Relaxed surfaces of MnAg3Sn4 (P-3m1)

Miller indices refer to the conventional cell with roughly a = 4.4 Å, c = 11.2 Å. A slab's termination, or an adsorbate's site, needn't be the most stable one. Unless it was free, the lattice is the bulk crystal's, which may come from another functional.

A (10-10) slab (6 Ag, 2 Mn and 8 Sn atoms, net moment 7.5 μB), relaxed in RPBE:
16
Lattice="4.3991 0 0 0 11.4457 0 0 0 20.7496" pbc="T T F"
Sn 0 10.099 7.418
Sn 0 4.118 7.561
Ag 2.2 8.523 8.29
Mn 2.2 11.328 8.444
Ag 2.2 5.606 8.554
Ag 2.2 2.708 8.705
Sn 0 7.153 9.462
Sn 0 1.161 9.628
Sn 2.2 10.285 11.122
Sn 2.2 4.293 11.287
Ag 0 8.737 12.044
Ag 0 5.839 12.196
Mn 0 0.118 12.305
Ag 0 2.923 12.459
Sn 2.2 7.327 13.189
Sn 2.2 1.347 13.331
